Relaxed crystal structures

Ba2GeO4 (Pna21), relaxed in r2SCAN:
{"group": "Pna2_1", "cell": {"a": 15.185, "b": 6.017, "c": 10.447}, "sites": [["Ba", "4a", 0.046, 0.2349, 0], ["Ba", "4a", 0.1251, 0.7341, 0.226], ["Ba", "4a", 0.1252, 0.2274, 0.6211], ["Ba", "4a", 0.2044, 0.7304, 0.8414], ["Ge", "4a", 0.0149, 0.2604, 0.343], ["Ge", "4a", 0.2351, 0.7396, 0.5062], ["O", "4a", 0.0149, 0.9773, 0.7562], ["O", "4a", 0.0319, 0.4995, 0.7736], ["O", "4a", 0.0356, 0.7666, 0.9957], ["O", "4a", 0.1215, 0.7827, 0.4935], ["O", "4a", 0.129, 0.2927, 0.354], ["O", "4a", 0.2134, 0.1891, 0.8563], ["O", "4a", 0.2169, 0.4891, 0.0619], ["O", "4a", 0.2375, 0.0217, 0.1106]]}

Cs6Ge2O7 (P21/c), relaxed in r2SCAN:
{"group": "P2_1/c", "cell": {"a": 7.23, "b": 9.817, "c": 12.131, "beta": 125.57}, "sites": [["Cs", "4e", 0.1098, 0.2199, 0.2242], ["Cs", "4e", 0.2927, 0.5254, 0.0444], ["Cs", "4e", 0.4731, 0.1455, 0.0898], ["Ge", "4e", 0.1693, 0.6335, 0.6246], ["O", "2a", 0, 0, 0], ["O", "4e", 0.0049, 0.221, 0.4356], ["O", "4e", 0.2317, 0.5792, 0.7806], ["O", "4e", 0.4147, 0.6567, 0.6289]]}

Ca5Ge3O11 (P-1), relaxed in r2SCAN:
{"group": "P-1", "cell": {"a": 6.96, "b": 6.981, "c": 11.019, "alpha": 85.45, "beta": 84.47, "gamma": 77.53}, "sites": [["Ca", "2i", 0.0032, 0.0325, 0.2431], ["Ca", "2i", 0.0747, 0.4506, 0.7536], ["Ca", "2i", 0.2887, 0.7009, 0.0044], ["Ca", "2i", 0.318, 0.6743, 0.4931], ["Ca", "2i", 0.4596, 0.0947, 0.7681], ["Ge", "2i", 0.1939, 0.1828, 0.4636], ["Ge", "2i", 0.2059, 0.2142, 0.0159], ["Ge", "2i", 0.4542, 0.4263, 0.2675], ["O", "2i", 0.0107, 0.6859, 0.8946], ["O", "2i", 0.0251, 0.7118, 0.6051], ["O", "2i", 0.1319, 0.1533, 0.8766], ["O", "2i", 0.1645, 0.1579, 0.621], ["O", "2i", 0.248, 0.5779, 0.2117], ["O", "2i", 0.2834, 0.9664, 0.3873], ["O", "2i", 0.2924, 0.9941, 0.1025], ["O", "2i", 0.3658, 0.3414, 0.4237], ["O", "2i", 0.3742, 0.3612, 0.9633], ["O", "2i", 0.3991, 0.7788, 0.7956], ["O", "2i", 0.4085, 0.4274, 0.6696]]}

SnGeO4 (P-421m), relaxed in r2SCAN:
{"group": "P-42_1m", "cell": {"a": 4.584, "c": 6.084}, "sites": [["Sn", "2c", 0, 0.5, 0.1313], ["Ge", "2c", 0, 0.5, 0.618], ["O", "4e", 0.3135, 0.8135, 0.142], ["O", "4e", 0.2994, 0.7994, 0.6091]]}
